Relaxed structures from a DFT study of an adlayer of NH2 on Si-terminated tetragonal MoSi2(112)

They can include metastable forms and reference structures, such as a clean host or a free molecule. Learned potentials proposed many of the starting structures, and made any amorphous part.

A slab (H42Mo24N21Si60), relaxed in rev-vdW-DF2 with the first 48 atoms held:
147
Lattice="12.8556 0 0 -3.222 9.6417 0 0 0 25" pbc="T T F"
Si 3.178 3.18 6
Si 9.606 3.18 6
Si -0.039 6.394 6
Si 6.389 6.394 6
Si 3.172 9.608 6
Si 9.6 9.608 6
Si 5.609 2.397 6.673
Si 12.036 2.397 6.673
Si 2.392 5.611 6.673
Si 8.82 5.611 6.673
Si -0.825 8.825 6.673
Si 5.603 8.825 6.673
Mo 1.581 1.583 7.321
Mo 8.009 1.583 7.321
Mo 4.793 4.797 7.321
Mo 11.22 4.797 7.321
Mo 1.576 8.011 7.321
Mo 8.004 8.011 7.321
Si 3.982 0.769 7.968
Si 10.41 0.769 7.968
Si 0.765 3.983 7.968
Si 7.193 3.983 7.968
Si 3.977 7.197 7.968
Si 10.404 7.197 7.968
Si 3.196 3.199 8.641
Si 9.624 3.199 8.641
Si -0.02 6.413 8.641
Si 6.407 6.413 8.641
Si 3.191 9.627 8.641
Si 9.619 9.627 8.641
Mo 5.597 2.385 9.289
Mo 12.024 2.385 9.289
Mo 2.38 5.599 9.289
Mo 8.808 5.599 9.289
Mo -0.836 8.813 9.289
Mo 5.591 8.813 9.289
Si 1.57 1.571 9.937
Si 7.997 1.571 9.937
Si 4.781 4.785 9.937
Si 11.209 4.785 9.937
Si 1.564 7.999 9.937
Si 7.992 7.999 9.937
Si 4 0.787 10.609
Si 10.428 0.787 10.609
Si 0.784 4.001 10.609
Si 7.212 4.001 10.609
Si 3.995 7.215 10.609
Si 10.423 7.215 10.609
Mo 6.395 6.414 11.225
Mo 9.595 9.615 11.22
Mo 3.2 3.195 11.324
Mo 9.602 3.18 11.275
Mo -0.011 6.397 11.278
Mo 3.176 9.601 11.253
Si 5.584 8.74 11.937
Si -0.889 8.813 11.946
Si 11.976 2.341 12.028
Si 2.403 5.587 12.011
Si 5.531 2.322 12.118
Si 8.737 5.579 12.131
Si 1.563 1.547 12.399
Si 7.997 1.59 12.429
Si 11.177 4.841 12.408
Si 4.897 4.871 12.429
Si 8.044 8.064 12.425
Si 1.636 8.041 12.505
Mo 3.94 0.618 13.214
Mo 10.389 0.765 13.231
Mo 0.751 4.011 13.179
Mo -2.429 7.307 13.186
Mo 7.225 3.903 13.264
Mo 4.012 7.251 13.292
Si 2.916 2.982 13.821
Si -0.25 6.167 13.777
Si 9.199 2.679 14.284
H 7.622 7.262 14.309
H 0.999 1.464 14.45
Si 9.151 9.148 14.364
Si 2.853 9.459 14.406
Si 5.365 9.14 14.477
H 10.784 4.44 14.571
H 4.105 4.978 14.567
Si -0.632 8.544 14.713
Si 6.735 2.023 14.908
N 3.286 1.74 15.04
N 3.537 4.241 15.048
Si 1.93 5.056 15.039
N 0.381 0.958 15.121
Si 11.64 1.836 15.086
N -0.215 3.355 15.14
N 6.126 4.623 15.082
Si 8.641 5.284 15.104
Si 5.635 6.365 15.059
N 2.73 6.647 15.066
H 5.387 3.944 15.166
N 10.058 4.024 15.184
N 9.93 6.514 15.223
N 7.363 6.751 15.178
H 2.058 7.401 15.182
N -0.124 6.931 15.376
H 2.522 1.347 15.572
H -0.647 4.167 15.577
H -2.033 6.204 15.615
H 4.06 1.986 15.688
H 0.546 3.128 15.792
H 9.597 7.26 15.834
N 8.333 2.168 15.877
H 3.912 3.899 15.937
H 3.331 6.663 15.912
H 7.692 7.442 15.907
H 0.917 0.656 15.961
H 6.67 4.495 15.951
H 10.45 3.724 16.094
H 0.626 6.83 16.07
N 8.741 8.729 16.244
N 2.476 9.139 16.218
H 8.613 1.272 16.338
N 5.551 9.171 16.294
N 5.667 2.306 16.395
H 1.477 8.988 16.384
H 8.23 2.943 16.547
N -0.953 9.187 16.474
H 8.22 9.538 16.596
N 1.552 4.691 16.747
H 2.97 8.417 16.748
H 6.444 8.844 16.666
H 5.641 1.359 16.816
N 11.149 1.95 16.812
N 5.031 6.346 16.791
H 9.616 8.788 16.787
H 2.99 0.137 16.899
N 8.247 4.908 16.871
H 4.777 8.886 16.894
H 6.105 2.93 17.081
H -1.064 8.387 17.102
H 10.36 1.44 17.203
H 0.633 4.828 17.171
H 5.186 5.463 17.282
H -1.008 6.325 17.346
H 9.059 4.624 17.425
H 2.27 4.997 17.409
H 7.779 5.666 17.373
H 5.299 7.103 17.416
H 11.876 2.088 17.516
N -1.261 5.814 18.203
H 10.619 6.046 18.408
H -0.699 6.197 18.966

A slab (H42Mo24N21Si60), relaxed in rev-vdW-DF2 with the first 48 atoms held:
147
Lattice="12.8556 0 0 -3.222 9.6417 0 0 0 25" pbc="T T F"
Si 3.178 3.18 6
Si 9.606 3.18 6
Si -0.039 6.394 6
Si 6.389 6.394 6
Si 3.172 9.608 6
Si 9.6 9.608 6
Si 5.609 2.397 6.673
Si 12.036 2.397 6.673
Si 2.392 5.611 6.673
Si 8.82 5.611 6.673
Si -0.825 8.825 6.673
Si 5.603 8.825 6.673
Mo 1.581 1.583 7.321
Mo 8.009 1.583 7.321
Mo 4.793 4.797 7.321
Mo 11.22 4.797 7.321
Mo 1.576 8.011 7.321
Mo 8.004 8.011 7.321
Si 3.982 0.769 7.968
Si 10.41 0.769 7.968
Si 0.765 3.983 7.968
Si 7.193 3.983 7.968
Si 3.977 7.197 7.968
Si 10.404 7.197 7.968
Si 3.196 3.199 8.641
Si 9.624 3.199 8.641
Si -0.02 6.413 8.641
Si 6.407 6.413 8.641
Si 3.191 9.627 8.641
Si 9.619 9.627 8.641
Mo 5.597 2.385 9.289
Mo 12.024 2.385 9.289
Mo 2.38 5.599 9.289
Mo 8.808 5.599 9.289
Mo -0.836 8.813 9.289
Mo 5.591 8.813 9.289
Si 1.57 1.571 9.937
Si 7.997 1.571 9.937
Si 4.781 4.785 9.937
Si 11.209 4.785 9.937
Si 1.564 7.999 9.937
Si 7.992 7.999 9.937
Si 4 0.787 10.609
Si 10.428 0.787 10.609
Si 0.784 4.001 10.609
Si 7.212 4.001 10.609
Si 3.995 7.215 10.609
Si 10.423 7.215 10.609
Mo 6.396 6.409 11.223
Mo 9.596 9.607 11.232
Mo 3.178 3.202 11.318
Mo 9.608 3.172 11.274
Mo -0.023 6.394 11.264
Mo 3.185 9.602 11.253
Si 5.582 8.726 11.931
Si -0.875 8.78 11.935
Si 11.971 2.358 12.038
Si 5.527 2.348 12.092
Si 2.359 5.601 12.07
Si 8.756 5.551 12.107
Si 1.533 1.556 12.39
Si 7.999 1.579 12.418
Si 4.883 4.876 12.406
Si 11.223 4.859 12.433
Si 8.053 8.036 12.403
Si 1.642 8.059 12.427
Mo 3.92 0.67 13.176
Mo 10.389 0.744 13.226
Mo 7.235 3.885 13.247
Mo 0.739 4.045 13.25
Mo -2.405 7.258 13.224
Mo 4.017 7.243 13.337
Si 2.867 2.881 13.844
H 7.605 7.186 14.222
Si 9.196 2.647 14.268
Si -0.432 6.014 14.297
Si 9.12 9.104 14.328
Si 2.85 9.477 14.301
H 4.136 4.832 14.417
H 1.022 1.336 14.474
H 1.463 7.525 14.498
Si -0.672 8.609 14.514
Si 5.379 9.1 14.46
H 10.815 4.361 14.594
Si 6.73 2.004 14.883
N 3.59 4.122 14.964
N 6.131 4.589 15.039
Si 5.646 6.324 15.038
N 0.591 7.357 15.017
N 0.378 0.852 15.133
N 3.234 1.673 15.132
Si 11.66 1.779 15.078
N -0.135 3.239 15.149
H 5.403 3.902 15.105
Si 2.042 5.055 15.109
Si 8.612 5.23 15.066
N 7.338 6.71 15.105
N 10.055 3.968 15.181
N 9.783 6.535 15.194
N 3.002 6.544 15.296
H 2.551 1.164 15.681
H 4.018 1.952 15.744
H 0.66 2.909 15.7
H -0.491 4.048 15.674
H 9.327 7.266 15.738
H 4.01 3.82 15.848
H 10.615 6.326 15.76
H 2.634 7.417 15.751
H 7.628 7.418 15.829
N 8.326 2.117 15.871
H 6.674 4.463 15.908
H 0.91 0.479 15.952
H 3.684 6.285 16.043
H 0.787 7.334 16.018
H 10.428 3.619 16.082
N 2.468 9.042 16.132
N -0.825 5.753 16.245
N 8.636 8.704 16.223
H 8.568 1.216 16.339
N -1.072 8.919 16.342
N 5.482 9.085 16.29
N 5.677 2.352 16.405
H 1.554 9.423 16.381
H 8.225 2.89 16.544
H 8.098 9.514 16.539
H -1.449 5.089 16.712
H -1.308 7.984 16.713
H 6.394 8.806 16.657
N 11.157 1.94 16.822
N 8.215 4.87 16.844
H 0.054 5.718 16.778
N 5.238 6.226 16.844
H 4.756 8.546 16.763
H 9.479 8.737 16.814
H 3.143 9.386 16.821
H 5.606 1.49 16.95
N 1.745 4.79 16.871
H -0.247 9.197 16.889
H 6.139 3.021 17.032
H 10.342 1.446 17.184
H 1.279 3.961 17.238
H 5.541 5.369 17.307
H 7.776 5.664 17.319
H 9.04 4.622 17.396
H 2.575 4.973 17.442
H 11.913 1.888 17.509
H 5.372 6.998 17.492

A slab (H42Mo24N21Si60), relaxed in rev-vdW-DF2 with the first 48 atoms held:
147
Lattice="12.8556 0 0 -3.222 9.6417 0 0 0 25" pbc="T T F"
Si 3.178 3.18 6
Si 9.606 3.18 6
Si -0.039 6.394 6
Si 6.389 6.394 6
Si 3.172 9.608 6
Si 9.6 9.608 6
Si 5.609 2.397 6.673
Si 12.036 2.397 6.673
Si 2.392 5.611 6.673
Si 8.82 5.611 6.673
Si -0.825 8.825 6.673
Si 5.603 8.825 6.673
Mo 1.581 1.583 7.321
Mo 8.009 1.583 7.321
Mo 4.793 4.797 7.321
Mo 11.22 4.797 7.321
Mo 1.576 8.011 7.321
Mo 8.004 8.011 7.321
Si 3.982 0.769 7.968
Si 10.41 0.769 7.968
Si 0.765 3.983 7.968
Si 7.193 3.983 7.968
Si 3.977 7.197 7.968
Si 10.404 7.197 7.968
Si 3.196 3.199 8.641
Si 9.624 3.199 8.641
Si -0.02 6.413 8.641
Si 6.407 6.413 8.641
Si 3.191 9.627 8.641
Si 9.619 9.627 8.641
Mo 5.597 2.385 9.289
Mo 12.024 2.385 9.289
Mo 2.38 5.599 9.289
Mo 8.808 5.599 9.289
Mo -0.836 8.813 9.289
Mo 5.591 8.813 9.289
Si 1.57 1.571 9.937
Si 7.997 1.571 9.937
Si 4.781 4.785 9.937
Si 11.209 4.785 9.937
Si 1.564 7.999 9.937
Si 7.992 7.999 9.937
Si 4 0.787 10.609
Si 10.428 0.787 10.609
Si 0.784 4.001 10.609
Si 7.212 4.001 10.609
Si 3.995 7.215 10.609
Si 10.423 7.215 10.609
Mo 9.603 3.176 11.234
Mo 6.395 6.409 11.229
Mo 9.604 9.606 11.224
Mo 3.185 3.19 11.315
Mo -0.019 6.401 11.261
Mo 3.183 9.611 11.252
Si -0.871 8.778 11.939
Si 5.537 2.373 11.97
Si 8.762 5.54 12.047
Si 5.55 8.736 12.006
Si 11.947 2.35 12.057
Si 2.356 5.585 12.08
Si 1.538 1.548 12.367
Si 8.07 1.583 12.437
Si 4.904 4.867 12.423
Si 11.226 4.862 12.419
Si 1.656 8.071 12.431
Si 8.057 8.058 12.395
Mo 3.958 0.699 13.222
Mo 10.386 0.738 13.247
Mo 10.437 7.233 13.204
Mo 7.237 3.893 13.276
Mo 0.72 4.025 13.257
Mo 3.991 7.206 13.344
Si 2.838 2.826 13.865
H 7.45 6.886 14.141
Si -0.444 6 14.318
Si 2.921 9.302 14.315
H 1.002 1.319 14.403
Si 6.165 1.904 14.387
H 10.795 4.017 14.396
H 4.136 4.748 14.391
Si 9.13 9.052 14.357
H 1.472 7.536 14.477
Si -0.697 8.575 14.504
Si 8.948 2.345 14.614
Si 5.835 8.786 14.623
N 3.594 4.054 14.962
Si 8.725 4.905 14.975
N 6.93 7.207 14.981
N 0.597 7.364 14.987
N 0.396 0.819 15.084
Si 11.656 1.706 15.122
N 10.091 3.777 15.124
N 6.185 4.657 15.081
Si 2.01 4.954 15.105
Si 5.462 6.275 15.091
N 9.653 6.386 15.064
N 3.147 1.625 15.169
N -0.182 3.204 15.169
H 5.47 3.961 15.186
N 2.936 6.447 15.337
H 10.418 6.012 15.65
H 2.539 1.021 15.719
H 0.625 2.887 15.707
H -0.599 3.955 15.729
H 9.246 7.125 15.682
H 3.953 1.884 15.772
H 2.619 7.341 15.797
H 7.558 7.327 15.784
H 0.941 0.58 15.927
H 4.01 3.773 15.853
H 6.743 4.617 15.964
H 0.798 7.292 15.984
H 10.526 3.781 16.054
H 3.572 6.1 16.073
N 2.588 8.952 16.15
N 5.629 2.232 16.166
N -0.897 5.659 16.157
N 8.734 8.6 16.198
N 8.513 2.069 16.343
N -1.041 8.924 16.336
N 5.823 9.079 16.392
H 7.772 8.892 16.453
H 1.762 9.419 16.525
H 8.646 0.375 16.604
H -1.134 6.548 16.612
H 5.806 1.4 16.729
H 7.642 2.472 16.663
H 5.945 3.038 16.707
H -0.043 5.368 16.668
H -1.791 8.353 16.73
H 3.403 9.176 16.731
N 8.225 4.951 16.769
N 11.267 1.777 16.882
N 1.692 4.63 16.859
N 5.124 6.152 16.881
H 9.346 9.072 16.864
H 9.295 2.273 16.974
H 5.502 8.354 17.028
H -0.227 8.815 16.95
H 1.425 3.702 17.191
H 8.454 5.85 17.201
H 10.76 0.972 17.254
H 8.639 4.218 17.344
H 5.923 5.797 17.415
H 4.659 6.879 17.425
H 12.076 1.958 17.483
H 2.456 4.954 17.46

A slab (H44Mo24N22Si60), relaxed in rev-vdW-DF2 with the first 48 atoms held:
150
Lattice="12.8556 0 0 -3.222 9.6417 0 0 0 25" pbc="T T F"
Si 3.178 3.18 6
Si 9.606 3.18 6
Si -0.039 6.394 6
Si 6.389 6.394 6
Si 3.172 9.608 6
Si 9.6 9.608 6
Si 5.609 2.397 6.673
Si 12.036 2.397 6.673
Si 2.392 5.611 6.673
Si 8.82 5.611 6.673
Si -0.825 8.825 6.673
Si 5.603 8.825 6.673
Mo 1.581 1.583 7.321
Mo 8.009 1.583 7.321
Mo 4.793 4.797 7.321
Mo 11.22 4.797 7.321
Mo 1.576 8.011 7.321
Mo 8.004 8.011 7.321
Si 3.982 0.769 7.968
Si 10.41 0.769 7.968
Si 0.765 3.983 7.968
Si 7.193 3.983 7.968
Si 3.977 7.197 7.968
Si 10.404 7.197 7.968
Si 3.196 3.199 8.641
Si 9.624 3.199 8.641
Si -0.02 6.413 8.641
Si 6.407 6.413 8.641
Si 3.191 9.627 8.641
Si 9.619 9.627 8.641
Mo 5.597 2.385 9.289
Mo 12.024 2.385 9.289
Mo 2.38 5.599 9.289
Mo 8.808 5.599 9.289
Mo -0.836 8.813 9.289
Mo 5.591 8.813 9.289
Si 1.57 1.571 9.937
Si 7.997 1.571 9.937
Si 4.781 4.785 9.937
Si 11.209 4.785 9.937
Si 1.564 7.999 9.937
Si 7.992 7.999 9.937
Si 4 0.787 10.609
Si 10.428 0.787 10.609
Si 0.784 4.001 10.609
Si 7.212 4.001 10.609
Si 3.995 7.215 10.609
Si 10.423 7.215 10.609
Mo 6.41 6.397 11.224
Mo 9.603 9.613 11.231
Mo 3.184 3.208 11.31
Mo 9.613 3.187 11.283
Mo -0.031 6.403 11.287
Mo 3.188 9.61 11.271
Si 5.621 8.678 11.909
Si -0.904 8.786 11.946
Si 5.535 2.344 12.023
Si 2.346 5.614 12.046
Si 11.981 2.351 12.077
Si 8.747 5.559 12.072
Si 1.528 1.578 12.408
Si 8.035 1.587 12.4
Si 4.847 4.899 12.377
Si 11.23 4.853 12.44
Si 1.636 8.064 12.411
Si 8.084 8.059 12.418
Mo 3.916 0.692 13.159
Mo 10.328 0.784 13.228
Mo 7.233 3.854 13.263
Mo 0.787 4.076 13.28
Mo 3.995 7.228 13.334
Mo 10.423 7.222 13.302
Si 2.931 2.958 13.801
Si 5.088 9.289 14.219
Si 9.154 2.661 14.333
H 5.694 4.394 14.335
Si -0.405 6.018 14.308
Si 2.721 9.496 14.327
H 1.028 1.17 14.431
H 4.203 4.935 14.409
H 7.785 7.253 14.37
H 10.94 4.144 14.497
H 1.526 7.507 14.453
Si -0.59 8.621 14.544
Si 6.693 2.01 14.947
N 3.708 4.175 14.942
N 0.652 7.36 14.99
Si 9.497 8.798 14.961
N 7.797 9.373 15.043
N 3.275 1.768 15.091
Si 11.73 2.075 15.082
Si 2.13 5.057 15.131
Si 8.104 5.173 15.127
N 9.68 6.056 15.088
H 7.144 8.617 15.078
N 0.396 0.842 15.201
N 10.516 3.49 15.197
N 6.211 4.816 15.175
N 0.17 3.277 15.309
Si 5.627 6.664 15.325
N 7.394 6.856 15.263
H 10.471 5.519 15.434
N 3.045 6.569 15.374
H 2.778 1.075 15.665
H 4.067 2.067 15.653
H 0.983 2.873 15.768
H 4.223 3.841 15.761
H 2.666 7.439 15.817
H 10.871 0.238 15.94
N 8.341 2.066 15.936
H -0.204 4.013 15.914
H 5.955 4.157 15.923
H 9.567 6.684 15.889
H 0.864 7.248 15.98
N 5.355 8.645 16.037
H 0.912 0.972 16.076
H 10.473 3.984 16.093
H 3.701 6.28 16.122
H 7.854 7.319 16.07
N -0.869 5.704 16.196
N 2.429 9.094 16.203
H 8.709 1.241 16.417
N -0.707 9.085 16.374
H 1.48 9.409 16.422
N 5.756 2.463 16.537
H -1.236 6.599 16.537
H 4.431 8.576 16.475
H 8.297 2.879 16.592
H 0.004 5.561 16.733
H 6.001 9.033 16.745
H 6.256 0.013 16.812
N 9.363 8.309 16.773
H -1.612 9.066 16.842
N 11.321 1.655 16.86
N 8.207 4.712 16.898
N 1.805 4.809 16.898
H 5.209 1.709 16.957
H -0.059 8.591 16.992
N 5.343 6.244 17.074
H 10.754 2.35 17.348
H 6.409 2.76 17.271
H 1.538 3.911 17.3
H 9.072 5.018 17.354
H 7.439 5.142 17.427
H 5.205 5.292 17.414
H 10.033 7.809 17.359
H 8.805 8.931 17.363
H 12.133 1.469 17.453
H 2.526 5.217 17.497
H 5.072 6.923 17.782

A slab (H44Mo24N22Si60), relaxed in rev-vdW-DF2 with the first 48 atoms held:
150
Lattice="12.8556 0 0 -3.222 9.6417 0 0 0 25" pbc="T T F"
Si 3.178 3.18 6
Si 9.606 3.18 6
Si -0.039 6.394 6
Si 6.389 6.394 6
Si 3.172 9.608 6
Si 9.6 9.608 6
Si 5.609 2.397 6.673
Si 12.036 2.397 6.673
Si 2.392 5.611 6.673
Si 8.82 5.611 6.673
Si -0.825 8.825 6.673
Si 5.603 8.825 6.673
Mo 1.581 1.583 7.321
Mo 8.009 1.583 7.321
Mo 4.793 4.797 7.321
Mo 11.22 4.797 7.321
Mo 1.576 8.011 7.321
Mo 8.004 8.011 7.321
Si 3.982 0.769 7.968
Si 10.41 0.769 7.968
Si 0.765 3.983 7.968
Si 7.193 3.983 7.968
Si 3.977 7.197 7.968
Si 10.404 7.197 7.968
Si 3.196 3.199 8.641
Si 9.624 3.199 8.641
Si -0.02 6.413 8.641
Si 6.407 6.413 8.641
Si 3.191 9.627 8.641
Si 9.619 9.627 8.641
Mo 5.597 2.385 9.289
Mo 12.024 2.385 9.289
Mo 2.38 5.599 9.289
Mo 8.808 5.599 9.289
Mo -0.836 8.813 9.289
Mo 5.591 8.813 9.289
Si 1.57 1.571 9.937
Si 7.997 1.571 9.937
Si 4.781 4.785 9.937
Si 11.209 4.785 9.937
Si 1.564 7.999 9.937
Si 7.992 7.999 9.937
Si 4 0.787 10.609
Si 10.428 0.787 10.609
Si 0.784 4.001 10.609
Si 7.212 4.001 10.609
Si 3.995 7.215 10.609
Si 10.423 7.215 10.609
Mo 6.411 6.397 11.224
Mo 9.603 9.613 11.231
Mo 3.184 3.208 11.31
Mo 9.613 3.186 11.283
Mo -0.031 6.402 11.288
Mo 3.188 9.61 11.272
Si 5.621 8.678 11.909
Si -0.904 8.786 11.946
Si 5.535 2.343 12.024
Si 2.346 5.614 12.046
Si 11.982 2.351 12.078
Si 8.748 5.558 12.071
Si 1.528 1.578 12.408
Si 8.035 1.586 12.4
Si 4.848 4.898 12.377
Si 11.231 4.852 12.44
Si 1.637 8.063 12.411
Si 8.085 8.058 12.418
Mo 3.916 0.691 13.159
Mo 10.329 0.784 13.228
Mo 7.233 3.853 13.263
Mo 0.788 4.075 13.28
Mo 3.995 7.228 13.335
Mo 10.424 7.221 13.302
Si 2.931 2.956 13.802
Si 5.09 9.288 14.22
Si 9.154 2.66 14.334
H 5.694 4.392 14.337
Si -0.404 6.017 14.307
Si 2.722 9.495 14.326
H 1.03 1.169 14.432
H 4.204 4.932 14.406
H 7.786 7.252 14.369
H 10.941 4.143 14.498
H 1.528 7.505 14.453
Si -0.588 8.62 14.544
Si 6.694 2.009 14.947
N 3.709 4.173 14.941
N 0.654 7.358 14.989
Si 9.499 8.797 14.961
N 7.799 9.372 15.042
N 3.275 1.767 15.092
Si 11.73 2.073 15.082
Si 2.132 5.054 15.131
Si 8.105 5.172 15.127
N 9.682 6.055 15.089
H 7.147 8.616 15.077
N 0.397 0.841 15.2
N 10.517 3.489 15.197
N 6.212 4.815 15.176
N 0.17 3.276 15.308
Si 5.627 6.663 15.326
N 7.395 6.855 15.262
H 10.473 5.519 15.435
N 3.046 6.567 15.376
H 2.778 1.072 15.665
H 4.065 2.067 15.656
H 0.984 2.871 15.766
H 4.227 3.839 15.76
H 2.667 7.435 15.821
H 10.873 0.236 15.94
N 8.341 2.066 15.937
H -0.204 4.012 15.913
H 5.957 4.158 15.925
H 9.567 6.684 15.889
H 0.866 7.247 15.979
N 5.358 8.647 16.037
H 0.913 0.971 16.076
H 10.474 3.982 16.094
H 3.704 6.276 16.123
H 7.855 7.318 16.069
N -0.867 5.702 16.195
N 2.43 9.093 16.202
H 8.709 1.242 16.42
N -0.706 9.082 16.374
H 1.479 9.405 16.42
N 5.756 2.462 16.536
H -1.234 6.597 16.537
H 4.434 8.578 16.476
H 8.296 2.881 16.592
H 0.005 5.559 16.733
H 6.005 9.033 16.745
H 6.255 0.011 16.814
N 9.364 8.308 16.774
H -1.612 9.064 16.841
N 11.322 1.654 16.859
N 8.208 4.711 16.899
N 1.807 4.805 16.897
H 5.212 1.704 16.956
H -0.058 8.588 16.992
N 5.352 6.245 17.077
H 10.755 2.347 17.349
H 6.409 2.76 17.27
H 1.538 3.907 17.298
H 9.074 5.015 17.354
H 7.441 5.143 17.428
H 5.2 5.293 17.411
H 10.032 7.809 17.361
H 8.802 8.928 17.362
H 12.134 1.466 17.452
H 2.528 5.211 17.497
H 5.064 6.922 17.779

A slab (H44Mo24N22Si60), relaxed in rev-vdW-DF2 with the first 48 atoms held:
150
Lattice="12.8556 0 0 -3.222 9.6417 0 0 0 25" pbc="T T F"
Si 3.178 3.18 6
Si 9.606 3.18 6
Si -0.039 6.394 6
Si 6.389 6.394 6
Si 3.172 9.608 6
Si 9.6 9.608 6
Si 5.609 2.397 6.673
Si 12.036 2.397 6.673
Si 2.392 5.611 6.673
Si 8.82 5.611 6.673
Si -0.825 8.825 6.673
Si 5.603 8.825 6.673
Mo 1.581 1.583 7.321
Mo 8.009 1.583 7.321
Mo 4.793 4.797 7.321
Mo 11.22 4.797 7.321
Mo 1.576 8.011 7.321
Mo 8.004 8.011 7.321
Si 3.982 0.769 7.968
Si 10.41 0.769 7.968
Si 0.765 3.983 7.968
Si 7.193 3.983 7.968
Si 3.977 7.197 7.968
Si 10.404 7.197 7.968
Si 3.196 3.199 8.641
Si 9.624 3.199 8.641
Si -0.02 6.413 8.641
Si 6.407 6.413 8.641
Si 3.191 9.627 8.641
Si 9.619 9.627 8.641
Mo 5.597 2.385 9.289
Mo 12.024 2.385 9.289
Mo 2.38 5.599 9.289
Mo 8.808 5.599 9.289
Mo -0.836 8.813 9.289
Mo 5.591 8.813 9.289
Si 1.57 1.571 9.937
Si 7.997 1.571 9.937
Si 4.781 4.785 9.937
Si 11.209 4.785 9.937
Si 1.564 7.999 9.937
Si 7.992 7.999 9.937
Si 4 0.787 10.609
Si 10.428 0.787 10.609
Si 0.784 4.001 10.609
Si 7.212 4.001 10.609
Si 3.995 7.215 10.609
Si 10.423 7.215 10.609
Mo 6.407 6.412 11.233
Mo 9.596 9.621 11.208
Mo 3.205 3.191 11.331
Mo 9.61 3.185 11.295
Mo -0.02 6.403 11.296
Mo 3.177 9.607 11.264
Si 5.587 8.719 11.905
Si -0.906 8.814 11.947
Si 11.993 2.329 12.02
Si 2.4 5.581 11.998
Si 5.545 2.323 12.094
Si 8.743 5.59 12.127
Si 1.559 1.544 12.409
Si 8.005 1.607 12.427
Si 11.17 4.842 12.419
Si 4.904 4.864 12.425
Si 8.069 8.072 12.409
Si 1.633 8.03 12.486
Mo 3.956 0.613 13.216
Mo 10.329 0.802 13.219
Mo 0.75 4.013 13.184
Mo 7.235 3.906 13.298
Mo 3.996 7.244 13.29
Mo 10.4 7.342 13.26
Si 2.932 2.997 13.802
Si -0.268 6.165 13.779
Si 9.199 2.658 14.329
H 7.785 7.259 14.384
H 7.534 8.925 14.381
Si 5.182 9.216 14.386
Si 2.8 9.45 14.43
H 1.146 1.476 14.5
H 4.102 5.005 14.546
H 10.763 4.416 14.559
Si -0.429 8.596 14.829
Si 6.734 2.022 14.926
N 3.351 1.766 15.017
N 3.547 4.257 15.031
Si 1.935 5.049 15.018
Si 5.634 6.389 15.02
Si 11.704 1.792 15.085
H 5.381 3.982 15.147
N 6.127 4.657 15.098
Si 8.633 5.229 15.119
N 2.716 6.646 15.066
Si 9.789 8.93 15.106
N 8.036 9.507 15.138
N 0.55 1.048 15.245
N -0.213 3.37 15.152
N 10.057 4.006 15.205
N 7.383 6.784 15.23
H 2.05 7.4 15.221
N 9.902 6.472 15.313
N -0.139 6.911 15.405
H 2.605 1.337 15.539
H -0.676 4.19 15.535
H -2.019 6.16 15.597
H 4.123 2.014 15.667
H 0.545 3.216 15.828
N 8.341 2.159 15.924
H 3.92 3.937 15.928
H 3.333 6.624 15.896
H 6.647 4.515 15.977
H 7.622 7.365 16.043
H 7.423 9.414 15.96
H 10.467 3.792 16.119
H 0.626 6.749 16.073
H 9.591 7.043 16.119
H 0.884 1.287 16.184
N 5.517 9.194 16.244
N 2.582 9.143 16.252
H 8.699 1.318 16.408
N 5.677 2.327 16.425
H 1.583 9.168 16.526
H 8.21 2.946 16.576
H 5.937 8.342 16.614
N -0.312 9.148 16.591
N 1.587 4.665 16.744
H 2.98 8.315 16.695
H 4.611 9.294 16.726
N 5.056 6.353 16.767
H 5.69 1.406 16.894
N 11.335 1.818 16.859
N 8.226 4.862 16.897
N 9.597 8.595 16.91
H 2.813 0.417 17.038
H 6.106 2.991 17.079
H 10.505 1.348 17.224
H 0.676 4.817 17.171
H 5.301 5.54 17.333
H -0.502 8.419 17.278
H 9.133 9.403 17.349
H 11.493 2.676 17.391
H 9.051 4.613 17.448
H 2.315 4.969 17.396
H 7.758 5.624 17.397
H -1.053 6.122 17.396
H 4.835 7.134 17.38
H -2.386 8.455 17.419
N -1.421 5.519 18.147
H 10.554 5.95 18.445
H -0.779 5.593 18.941
